Relaxed structures from a DFT study of Hf vacancy in HfAl (Cmcm)

They can include metastable forms and reference structures, such as a clean host or a free molecule. Learned potentials proposed many of the starting structures, and made any amorphous part.

A periodic cell (Al48Hf47), relaxed in r2SCAN:
95
Lattice="-9.7495 0 8.5434 -9.7495 0 -8.5434 0 -10.8201 -8.5434" pbc="T T T"
Al -11.425 -10.058 -13.888
Al -7.957 -10.025 -13.819
Hf -9.777 -9.071 -11.748
Hf -13.001 -9.034 -11.748
Al -9.694 -6.187 -11.748
Al -7.957 -10.025 -9.676
Al -5.041 -10.025 -9.676
Al -14.59 -10.065 -9.612
Al -11.425 -10.057 -9.607
Hf -14.616 -7.176 -9.607
Hf -11.359 -7.179 -9.642
Hf -8.143 -7.161 -9.561
Hf -4.854 -7.161 -9.561
Al -9.745 -4.66 -9.612
Hf -9.747 -1.785 -9.612
Hf -16.248 -9.056 -7.532
Hf -9.73 -9.059 -7.529
Hf -3.268 -9.059 -7.529
Al -16.248 -6.175 -7.481
Al -12.955 -6.169 -7.493
Al -9.793 -6.169 -7.459
Al -6.499 -6.175 -7.471
Al -3.205 -6.169 -7.459
Hf -8.122 -3.656 -7.481
Hf -11.374 -3.628 -7.476
Al -11.374 -0.757 -7.476
Al -8.131 -0.748 -7.463
Hf -13.017 -9.059 -7.423
Hf -6.499 -9.056 -7.42
Hf -17.893 -7.161 -5.391
Hf -14.604 -7.161 -5.391
Hf -6.499 -1.827 -5.384
Al -11.322 -10.057 -5.345
Al -8.157 -10.065 -5.34
Al -4.841 -10.065 -5.34
Al -14.79 -10.025 -5.276
Hf -11.388 -7.179 -5.31
Hf -8.132 -7.176 -5.345
Hf -4.866 -7.176 -5.345
Hf -1.61 -7.179 -5.31
Al -16.248 -4.661 -5.331
Al -13.002 -4.66 -5.34
Al -6.499 -4.675 -5.34
Al -9.754 -4.631 -5.336
Al -3.244 -4.631 -5.336
Hf -13 -1.785 -5.34
Hf -9.734 -1.726 -5.32
Hf -12.971 -9.071 -3.204
Hf -6.499 -9.08 -3.204
Hf -9.746 -9.034 -3.204
Al -16.248 -6.226 -3.204
Al -13.053 -6.187 -3.204
Al -9.734 -6.154 -3.204
Al -6.499 -6.194 -3.204
Al -3.264 -6.154 -3.204
Hf -17.872 -3.64 -3.204
Hf -14.625 -3.64 -3.204
Hf -11.386 -3.649 -3.204
Hf -8.109 -3.649 -3.204
Hf -4.888 -3.649 -3.204
Hf -1.611 -3.649 -3.204
Al -14.62 -0.763 -3.204
Al -11.393 -0.758 -3.204
Al -8.054 -0.762 -3.204
Al -4.944 -0.762 -3.204
Al -11.322 -10.058 -1.064
Al -8.157 -10.065 -1.068
Hf -11.388 -7.179 -1.098
Hf -8.132 -7.176 -1.063
Al -16.248 -4.661 -1.077
Al -13.002 -4.66 -1.069
Al -6.499 -4.675 -1.068
Al -9.754 -4.631 -1.073
Al -3.244 -4.631 -1.073
Hf -16.248 -1.752 -1.057
Hf -13 -1.785 -1.068
Hf -9.734 -1.726 -1.089
Hf -3.264 -1.726 -1.089
Hf -6.499 -1.827 -1.024
Hf -9.73 -9.059 1.12
Al -9.793 -6.169 1.051
Hf -14.625 -3.656 1.063
Hf -8.122 -3.656 1.073
Hf -4.876 -3.656 1.073
Hf -11.374 -3.628 1.068
Al -11.374 -0.757 1.068
Al -14.616 -0.749 1.081
Al -8.131 -0.749 1.054
Al -4.867 -0.748 1.054
Al -9.746 -4.66 3.204
Hf -9.748 -1.785 3.203
Hf -6.499 -1.752 3.192
Hf -13.013 -1.726 3.224
Al -11.354 -0.758 5.339
Al -8.127 -0.763 5.339

A periodic cell (Al48Hf47), relaxed in r2SCAN:
95
Lattice="-9.7495 0 8.5434 -9.7495 0 -8.5434 0 -10.8201 -8.5434" pbc="T T T"
Al -11.404 -10.047 -13.88
Al -7.971 -10.041 -13.866
Hf -9.665 -9.063 -11.748
Hf -13.017 -9.032 -11.748
Al -6.499 -8.729 -11.748
Al -9.809 -6.182 -11.748
Hf -8.12 -7.157 -9.652
Hf -4.878 -7.156 -9.652
Al -14.595 -10.066 -9.62
Al -11.404 -10.047 -9.616
Al -7.971 -10.04 -9.63
Al -5.026 -10.04 -9.63
Hf -14.626 -7.178 -9.618
Hf -11.379 -7.177 -9.585
Al -9.747 -4.657 -9.624
Hf -9.762 -1.781 -9.631
Hf -16.248 -9.05 -7.553
Hf -9.723 -9.052 -7.521
Hf -3.274 -9.052 -7.521
Al -13.023 -6.167 -7.469
Al -9.724 -6.167 -7.484
Al -6.499 -6.181 -7.504
Al -3.273 -6.167 -7.484
Hf -11.374 -3.644 -7.476
Hf -8.112 -3.644 -7.494
Al -11.373 -0.761 -7.476
Al -8.139 -0.753 -7.492
Hf -13.024 -9.052 -7.431
Hf -6.499 -9.049 -7.399
Al -16.248 -6.181 -7.449
Hf -11.368 -7.177 -5.367
Hf -1.629 -7.177 -5.368
Hf -6.499 -1.838 -5.426
Al -8.152 -10.066 -5.333
Al -4.846 -10.066 -5.333
Al -14.776 -10.04 -5.322
Al -11.343 -10.047 -5.336
Hf -17.869 -7.157 -5.3
Hf -14.627 -7.156 -5.3
Hf -8.121 -7.178 -5.334
Hf -4.877 -7.178 -5.334
Al -16.248 -4.708 -5.283
Al -13 -4.657 -5.328
Al -6.499 -4.677 -5.348
Al -9.736 -4.63 -5.347
Al -3.261 -4.63 -5.347
Hf -12.985 -1.781 -5.322
Hf -9.716 -1.715 -5.315
Hf -13.083 -9.063 -3.204
Hf -6.499 -9.073 -3.204
Hf -9.73 -9.032 -3.204
Al -12.937 -6.182 -3.204
Al -9.756 -6.154 -3.204
Al -6.499 -6.182 -3.205
Al -3.241 -6.154 -3.204
Hf -17.883 -3.652 -3.204
Hf -14.614 -3.652 -3.204
Hf -11.353 -3.619 -3.204
Hf -8.109 -3.648 -3.204
Hf -4.888 -3.648 -3.204
Hf -1.644 -3.619 -3.204
Al -14.624 -0.767 -3.204
Al -8.006 -0.764 -3.205
Al -4.991 -0.764 -3.204
Al -11.376 -0.736 -3.204
Al -8.152 -10.066 -1.076
Al -11.343 -10.047 -1.073
Hf -8.121 -7.178 -1.075
Al -16.248 -4.708 -1.126
Al -13 -4.657 -1.081
Al -6.499 -4.677 -1.061
Al -9.736 -4.63 -1.062
Al -3.261 -4.63 -1.062
Hf -16.248 -1.776 -1.069
Hf -12.985 -1.781 -1.087
Hf -9.716 -1.715 -1.094
Hf -3.281 -1.715 -1.094
Hf -11.368 -7.177 -1.041
Hf -6.499 -1.838 -0.983
Hf -14.635 -3.644 1.05
Hf -9.723 -9.052 1.113
Al -9.724 -6.167 1.075
Hf -11.373 -3.644 1.067
Hf -8.111 -3.644 1.085
Hf -4.886 -3.644 1.085
Al -14.608 -0.753 1.051
Al -11.373 -0.761 1.067
Al -8.139 -0.753 1.083
Al -4.859 -0.753 1.083
Al -9.747 -4.657 3.215
Hf -9.762 -1.781 3.222
Hf -6.499 -1.776 3.203
Hf -13.031 -1.715 3.228
Al -8.123 -0.767 5.339
Al -11.371 -0.736 5.339

A periodic cell (Al48Hf47), relaxed in r2SCAN:
95
Lattice="-9.7495 0 8.5434 -9.7495 0 -8.5434 0 -10.8201 -8.5434" pbc="T T T"
Al -11.386 -10.052 -13.879
Al -8.133 -10.052 -13.864
Al -6.514 -8.816 -11.851
Al -9.734 -6.185 -11.754
Hf -9.716 -9.088 -11.706
Hf -13.008 -9.036 -11.744
Al -14.613 -10.068 -9.598
Al -11.425 -10.064 -9.606
Al -5.021 -10.052 -9.649
Al -7.941 -10.048 -9.646
Hf -14.622 -7.192 -9.593
Hf -11.363 -7.183 -9.63
Hf -8.115 -7.186 -9.629
Hf -4.884 -7.189 -9.633
Al -9.745 -4.655 -9.614
Hf -9.748 -1.767 -9.611
Hf -9.713 -9.06 -7.552
Hf -3.274 -9.063 -7.508
Hf -16.232 -9.049 -7.471
Al -16.252 -6.173 -7.472
Al -12.975 -6.168 -7.492
Al -9.76 -6.181 -7.471
Al -6.49 -6.193 -7.487
Al -3.255 -6.177 -7.476
Hf -8.126 -3.651 -7.464
Hf -11.373 -3.633 -7.484
Al -11.393 -0.76 -7.481
Al -8.106 -0.757 -7.463
Hf -13.003 -9.061 -7.435
Hf -6.496 -9.073 -7.386
Hf -14.618 -7.159 -5.364
Hf -6.508 -1.851 -5.397
Al -11.3 -10.059 -5.347
Al -8.178 -10.063 -5.329
Al -4.829 -10.076 -5.331
Hf -17.858 -7.189 -5.346
Hf -11.41 -7.207 -5.329
Hf -8.115 -7.179 -5.337
Hf -4.868 -7.194 -5.338
Hf -1.637 -7.173 -5.328
Al -12.996 -4.662 -5.343
Al -6.488 -4.689 -5.346
Al -16.249 -4.64 -5.348
Al -9.77 -4.649 -5.342
Al -3.262 -4.642 -5.341
Hf -12.988 -1.787 -5.333
Hf -9.739 -1.741 -5.308
Al -4.997 -0.683 -3.28
Hf -13.03 -9.09 -3.244
Hf -6.488 -9.082 -3.219
Hf -9.752 -9.038 -3.165
Al -13.026 -6.186 -3.208
Al -9.748 -6.163 -3.206
Al -6.486 -6.194 -3.199
Al -3.27 -6.155 -3.198
Al -16.248 -6.112 -3.21
Hf -8.117 -3.665 -3.215
Hf -17.871 -3.634 -3.202
Hf -14.624 -3.646 -3.203
Hf -11.379 -3.643 -3.199
Hf -4.89 -3.621 -3.218
Hf -1.626 -3.643 -3.213
Al -14.612 -0.767 -3.198
Al -11.413 -0.755 -3.196
Al -8.002 -0.779 -3.211
Al -11.377 -10.059 -1.08
Al -8.101 -10.06 -1.057
Hf -11.389 -7.186 -1.084
Hf -8.125 -7.179 -1.063
Al -13.005 -4.662 -1.066
Al -6.492 -4.679 -1.072
Al -16.25 -4.649 -1.058
Al -9.754 -4.631 -1.069
Al -3.257 -4.628 -1.076
Hf -16.238 -1.759 -1.057
Hf -13.011 -1.78 -1.051
Hf -9.715 -1.715 -1.103
Hf -3.294 -1.715 -1.115
Hf -6.484 -1.837 -1.008
Hf -9.744 -9.054 1.066
Al -9.768 -6.175 1.061
Hf -4.875 -3.654 1.07
Hf -14.628 -3.626 1.07
Hf -11.375 -3.644 1.078
Hf -8.122 -3.648 1.065
Al -11.365 -0.764 1.071
Al -8.131 -0.757 1.069
Al -4.855 -0.761 1.074
Al -14.624 -0.695 1.128
Al -9.737 -4.668 3.203
Hf -9.739 -1.798 3.211
Hf -13.002 -1.739 3.219
Hf -6.501 -1.742 3.197
Al -11.354 -0.756 5.328
Al -8.125 -0.759 5.348

A periodic cell (Al48Hf47), relaxed in r2SCAN:
95
Lattice="-9.7495 0 8.5434 -9.7495 0 -8.5434 0 -10.8201 -8.5434" pbc="T T T"
Al -11.392 -10.084 -13.855
Hf -7.753 -10.338 -13.439
Hf -13.012 -9.023 -11.751
Hf -9.796 -9.042 -11.704
Al -9.736 -6.162 -11.732
Al -6.332 -8.665 -11.631
Al -7.932 -10.131 -9.803
Al -14.614 -10.069 -9.601
Al -11.434 -10.084 -9.614
Al -4.994 -10.058 -9.634
Hf -14.634 -7.167 -9.601
Hf -11.377 -7.197 -9.621
Hf -4.849 -7.165 -9.606
Hf -8.118 -7.148 -9.589
Al -9.786 -4.655 -9.603
Hf -9.713 -1.784 -9.537
Hf -9.702 -9.068 -7.576
Hf -3.258 -9.051 -7.497
Hf -16.273 -9.036 -7.509
Al -16.273 -6.167 -7.455
Al -12.985 -6.189 -7.47
Al -9.772 -6.18 -7.473
Al -6.48 -6.191 -7.484
Al -3.219 -6.172 -7.463
Hf -8.118 -3.684 -7.498
Al -11.463 -0.77 -7.491
Hf -13.013 -9.097 -7.45
Hf -6.511 -9.083 -7.438
Hf -11.361 -3.636 -7.437
Al -7.961 -0.787 -7.416
Hf -19.375 -9.174 -7.299
Al -11.3 -10.057 -5.351
Al -8.165 -10.071 -5.352
Hf -8.136 -7.205 -5.359
Al -6.42 -2.124 -5.356
Hf -9.778 -1.77 -5.371
Al -4.857 -10.06 -5.341
Al -14.628 -10.014 -5.334
Hf -17.849 -7.261 -5.274
Hf -14.655 -7.183 -5.325
Hf -11.357 -7.168 -5.319
Hf -4.859 -7.176 -5.334
Hf -1.632 -7.188 -5.309
Al -13.017 -4.674 -5.336
Al -9.69 -4.652 -5.335
Al -6.529 -4.74 -5.331
Al -16.264 -4.632 -5.339
Al -3.247 -4.641 -5.324
Hf -13.002 -1.801 -5.337
Al -5.151 -0.772 -3.271
Hf -13 -9.116 -3.175
Hf -6.516 -9.102 -3.2
Hf -9.733 -9.011 -3.215
Al -12.999 -6.186 -3.207
Al -6.523 -6.202 -3.195
Al -3.261 -6.151 -3.188
Al -16.247 -6.065 -3.184
Al -9.708 -6.145 -3.193
Hf -4.891 -3.664 -3.189
Hf -17.882 -3.629 -3.174
Hf -14.615 -3.63 -3.201
Hf -11.341 -3.648 -3.221
Hf -8.114 -3.583 -3.189
Hf -1.617 -3.635 -3.224
Al -14.583 -0.752 -3.207
Al -11.43 -0.773 -3.204
Hf -3.319 -1.695 -1.19
Al -8.16 -10.08 -1.055
Hf -11.377 -7.183 -1.087
Hf -8.123 -7.21 -1.054
Al -12.973 -4.654 -1.069
Al -6.527 -4.682 -1.068
Al -9.745 -4.643 -1.05
Al -3.217 -4.622 -1.055
Hf -16.251 -1.754 -1.149
Hf -9.707 -1.721 -1.135
Al -11.279 -10.05 -1.04
Al -16.216 -4.631 -1.042
Hf -13.027 -1.784 -1.017
Hf -6.503 -1.84 -0.967
Al -8.151 -0.738 1.04
Al -9.747 -6.222 1.082
Hf -14.607 -3.655 1.093
Hf -4.882 -3.66 1.061
Hf -11.375 -3.646 1.092
Hf -8.123 -3.626 1.065
Al -14.775 -0.787 1.116
Al -11.315 -0.774 1.061
Al -4.838 -0.762 1.069
Al -9.716 -4.683 3.204
Hf -9.73 -1.805 3.196
Hf -13.028 -1.722 3.237
Hf -6.513 -1.726 3.193
Al -11.266 -0.752 5.344
Al -8.178 -0.756 5.338

A periodic cell (Al48Hf47), relaxed in r2SCAN:
95
Lattice="-9.7495 0 8.5434 -9.7495 0 -8.5434 0 -10.8201 -8.5434" pbc="T T T"
Al -11.331 -10.043 -13.888
Al -8.34 -9.988 -13.931
Hf -12.971 -9.012 -11.795
Al -9.718 -6.188 -11.76
Hf -9.709 -9.094 -11.655
Al -6.532 -8.693 -11.659
Al -14.55 -10.061 -9.66
Al -11.458 -10.057 -9.601
Al -7.939 -10.058 -9.633
Al -4.982 -10.047 -9.604
Hf -14.62 -7.17 -9.634
Hf -11.348 -7.197 -9.642
Hf -8.114 -7.154 -9.599
Hf -4.877 -7.149 -9.582
Al -9.8 -4.651 -9.627
Hf -9.714 -1.76 -9.542
Hf -16.246 -8.994 -7.647
Hf -9.727 -9.051 -7.532
Hf -3.25 -9.043 -7.473
Al -12.978 -6.218 -7.478
Al -9.764 -6.172 -7.471
Al -6.502 -6.163 -7.458
Al -3.246 -6.158 -7.464
Al -16.253 -6.147 -7.481
Hf -8.151 -3.67 -7.536
Al -11.388 -0.752 -7.459
Hf -6.498 -9.069 -7.381
Hf -11.352 -3.638 -7.427
Al -7.835 -0.791 -7.375
Hf -13.117 -9.144 -7.333
Hf -17.825 -7.183 -5.352
Hf -15.256 -10.266 -5.28
Al -11.323 -10.07 -5.342
Al -8.187 -10.063 -5.332
Al -4.835 -10.062 -5.33
Hf -14.666 -7.225 -5.337
Hf -11.363 -7.185 -5.329
Hf -8.14 -7.187 -5.335
Hf -4.867 -7.184 -5.334
Hf -1.628 -7.153 -5.334
Al -13.027 -4.689 -5.343
Al -16.252 -4.63 -5.347
Al -9.678 -4.638 -5.337
Al -6.521 -4.6 -5.339
Al -3.318 -4.616 -5.338
Hf -12.974 -1.793 -5.341
Hf -9.698 -1.751 -5.302
Hf -13.127 -9.142 -3.302
Hf -11.361 -3.634 -3.254
Al -7.731 -0.751 -3.318
Hf -6.501 -9.092 -3.216
Hf -9.766 -9.027 -3.188
Al -13.016 -6.208 -3.209
Al -9.759 -6.151 -3.2
Al -6.503 -6.175 -3.221
Al -16.247 -6.08 -3.2
Al -3.253 -6.147 -3.208
Hf -1.638 -3.651 -3.236
Hf -17.884 -3.637 -3.193
Hf -14.611 -3.633 -3.198
Al -14.564 -0.756 -3.232
Al -11.426 -0.742 -3.219
Hf -8.131 -3.666 -3.141
Hf -4.873 -3.68 -3.147
Al -4.856 -0.874 -3.096
Hf -16.231 -1.759 -1.175
Hf -9.652 -1.671 -1.206
Al -11.42 -10.072 -1.095
Al -8.147 -10.093 -1.081
Hf -11.39 -7.199 -1.069
Hf -8.133 -7.161 -1.088
Al -12.953 -4.668 -1.087
Al -6.497 -4.676 -1.061
Al -16.246 -4.64 -1.064
Al -9.809 -4.608 -1.054
Hf -12.991 -1.802 -1.078
Al -3.198 -4.663 -1.043
Hf -3.245 -1.778 -1.024
Hf -6.476 -1.835 -0.928
Hf -9.791 -9.041 0.965
Hf -14.614 -3.654 1.015
Al -14.66 -0.804 0.994
Al -11.296 -0.775 1.032
Al -9.753 -6.166 1.062
Hf -11.398 -3.638 1.107
Hf -8.13 -3.639 1.06
Hf -4.866 -3.647 1.066
Al -8.173 -0.753 1.074
Al -4.828 -0.746 1.103
Al -9.72 -4.675 3.202
Hf -9.764 -1.803 3.209
Hf -12.982 -1.707 3.192
Hf -6.502 -1.726 3.199
Al -8.18 -0.759 5.33
Al -11.332 -0.777 5.357

A periodic cell (Al48Hf47), relaxed in r2SCAN:
95
Lattice="-9.7495 0 8.5434 -9.7495 0 -8.5434 0 -10.8201 -8.5434" pbc="T T T"
Al -8.13 -9.993 -13.952
Al -11.401 -10.052 -13.894
Al -6.486 -8.85 -11.874
Al -9.713 -6.196 -11.758
Hf -9.701 -9.104 -11.716
Hf -12.979 -9.038 -11.747
Al -5.075 -10.054 -9.658
Hf -11.363 -7.189 -9.653
Al -14.584 -10.083 -9.616
Al -11.439 -10.06 -9.586
Al -7.982 -10.036 -9.561
Hf -14.618 -7.199 -9.596
Hf -8.125 -7.158 -9.581
Hf -4.876 -7.185 -9.623
Al -9.779 -4.658 -9.632
Hf -9.732 -1.766 -9.576
Hf -16.239 -8.985 -7.577
Hf -9.733 -9.044 -7.503
Hf -3.28 -9.043 -7.52
Al -12.963 -6.179 -7.499
Al -9.8 -6.174 -7.476
Al -6.474 -6.191 -7.492
Al -3.25 -6.165 -7.476
Al -16.236 -6.146 -7.481
Hf -8.137 -3.697 -7.516
Hf -11.37 -3.617 -7.492
Al -11.432 -0.75 -7.489
Al -7.955 -0.78 -7.476
Hf -13.046 -9.092 -7.41
Hf -6.498 -9.073 -7.352
Hf -17.85 -7.154 -5.391
Hf -14.618 -7.15 -5.378
Al -9.773 -4.653 -5.357
Al -6.484 -4.739 -5.358
Al -6.512 -2.103 -5.433
Hf -9.693 -1.721 -5.375
Al -11.341 -10.068 -5.335
Al -8.187 -10.061 -5.309
Al -4.802 -10.079 -5.322
Hf -11.414 -7.212 -5.316
Hf -8.128 -7.177 -5.347
Hf -4.863 -7.209 -5.344
Hf -1.642 -7.172 -5.321
Al -12.979 -4.668 -5.347
Al -16.247 -4.64 -5.338
Al -3.312 -4.638 -5.329
Hf -12.959 -1.794 -5.315
Al -4.943 -0.671 -3.311
Hf -13.038 -9.078 -3.225
Hf -6.485 -9.099 -3.206
Hf -9.772 -9.032 -3.188
Al -13.029 -6.175 -3.21
Al -9.759 -6.16 -3.206
Al -6.477 -6.195 -3.198
Al -16.262 -6.145 -3.211
Al -3.295 -6.144 -3.201
Hf -14.609 -3.655 -3.213
Hf -8.121 -3.712 -3.214
Hf -17.888 -3.643 -3.206
Hf -11.361 -3.624 -3.208
Hf -4.962 -3.566 -3.212
Hf -1.636 -3.648 -3.229
Al -14.574 -0.769 -3.208
Al -11.325 -0.754 -3.196
Hf -7.821 -0.793 -3.235
Hf -16.235 -1.764 -1.156
Al -11.373 -10.066 -1.084
Al -8.128 -10.073 -1.091
Hf -11.404 -7.202 -1.099
Hf -8.127 -7.18 -1.062
Al -16.24 -4.656 -1.073
Al -12.986 -4.651 -1.071
Al -6.493 -4.68 -1.063
Al -3.269 -4.625 -1.082
Hf -9.696 -1.73 -1.068
Hf -3.306 -1.715 -1.116
Al -9.787 -4.645 -1.049
Hf -13.009 -1.765 -1.033
Hf -6.495 -1.826 -0.909
Hf -9.736 -9.08 1.041
Al -9.799 -6.185 1.058
Hf -8.135 -3.661 1.098
Hf -4.868 -3.65 1.084
Hf -14.639 -3.627 1.055
Hf -11.403 -3.635 1.108
Al -11.348 -0.755 1.083
Al -8.164 -0.755 1.125
Al -4.822 -0.75 1.094
Al -14.761 -0.697 1.145
Al -9.748 -4.682 3.204
Hf -9.765 -1.81 3.227
Hf -13.026 -1.736 3.176
Hf -6.497 -1.736 3.22
Al -11.357 -0.763 5.333
Al -8.17 -0.762 5.337

A periodic cell (Al48Hf47), relaxed in r2SCAN:
95
Lattice="-9.7495 0 8.5434 -9.7495 0 -8.5434 0 -10.8201 -8.5434" pbc="T T T"
Al -11.442 -10.048 -13.888
Hf -13.014 -9.02 -11.755
Al -9.701 -6.169 -11.757
Hf -9.789 -9.051 -11.72
Al -6.432 -8.698 -11.736
Al -7.971 -10.034 -9.676
Al -5.037 -10.034 -9.664
Hf -11.373 -7.185 -9.655
Al -14.599 -10.059 -9.617
Al -11.475 -10.051 -9.601
Hf -14.643 -7.161 -9.61
Hf -4.869 -7.166 -9.642
Hf -8.13 -7.137 -9.593
Al -9.784 -4.641 -9.619
Hf -9.714 -1.753 -9.516
Hf -16.263 -8.982 -7.582
Hf -9.724 -9.037 -7.555
Hf -3.289 -9.037 -7.532
Al -12.979 -6.199 -7.494
Al -9.798 -6.166 -7.489
Al -6.479 -6.19 -7.506
Al -3.236 -6.168 -7.48
Al -16.288 -6.14 -7.48
Hf -8.13 -3.673 -7.503
Hf -11.389 -3.624 -7.471
Al -11.446 -0.737 -7.478
Hf -13.08 -9.127 -7.358
Hf -6.513 -9.068 -7.399
Al -7.944 -0.691 -7.289
Al -6.343 -2.156 -5.461
Hf -17.875 -7.239 -5.36
Hf -14.653 -7.157 -5.359
Hf -8.144 -7.192 -5.375
Al -6.509 -4.756 -5.365
Al -13.023 -4.67 -5.361
Al -9.748 -4.66 -5.36
Al -16.285 -4.62 -5.354
Hf -9.809 -1.779 -5.388
Al -11.277 -10.069 -5.349
Al -8.19 -10.065 -5.343
Al -4.845 -10.069 -5.341
Al -14.912 -10.05 -5.277
Hf -11.378 -7.186 -5.324
Hf -4.878 -7.191 -5.348
Hf -1.604 -7.173 -5.328
Al -3.261 -4.635 -5.341
Hf -13.024 -1.798 -5.341
Hf -7.765 -0.485 -3.652
Hf -8.112 -3.561 -3.274
Hf -13.04 -9.099 -3.242
Hf -6.525 -9.095 -3.199
Hf -9.742 -9.016 -3.201
Al -13.008 -6.18 -3.224
Al -6.526 -6.19 -3.209
Al -16.291 -6.081 -3.218
Al -9.728 -6.138 -3.21
Al -3.279 -6.147 -3.213
Hf -1.619 -3.653 -3.23
Hf -17.898 -3.616 -3.189
Hf -14.62 -3.646 -3.215
Hf -11.393 -3.633 -3.24
Hf -4.916 -3.638 -3.223
Al -14.618 -0.761 -3.207
Al -4.89 -0.807 -3.215
Al -11.404 -0.737 -3.237
Hf -9.636 -1.647 -1.251
Al -11.326 -10.047 -1.066
Hf -11.387 -7.175 -1.097
Hf -8.135 -7.195 -1.07
Al -6.535 -4.655 -1.093
Al -16.241 -4.63 -1.065
Al -12.98 -4.649 -1.085
Al -9.759 -4.599 -1.087
Al -3.247 -4.633 -1.078
Hf -13.019 -1.771 -1.051
Hf -16.273 -1.738 -1.11
Hf -3.275 -1.724 -1.099
Al -8.163 -10.083 -1.045
Hf -6.535 -1.786 -1.039
Al -9.756 -6.178 1.045
Hf -8.135 -3.611 1.048
Al -11.29 -0.772 1.035
Al -8.172 -0.741 1.05
Hf -9.719 -9.1 1.13
Hf -14.611 -3.656 1.058
Hf -4.896 -3.654 1.052
Hf -11.389 -3.638 1.082
Al -14.755 -0.763 1.085
Al -4.876 -0.753 1.053
Al -9.72 -4.676 3.188
Hf -9.745 -1.81 3.211
Hf -13.012 -1.705 3.17
Hf -6.527 -1.719 3.195
Al -11.311 -0.764 5.346
Al -8.177 -0.75 5.347
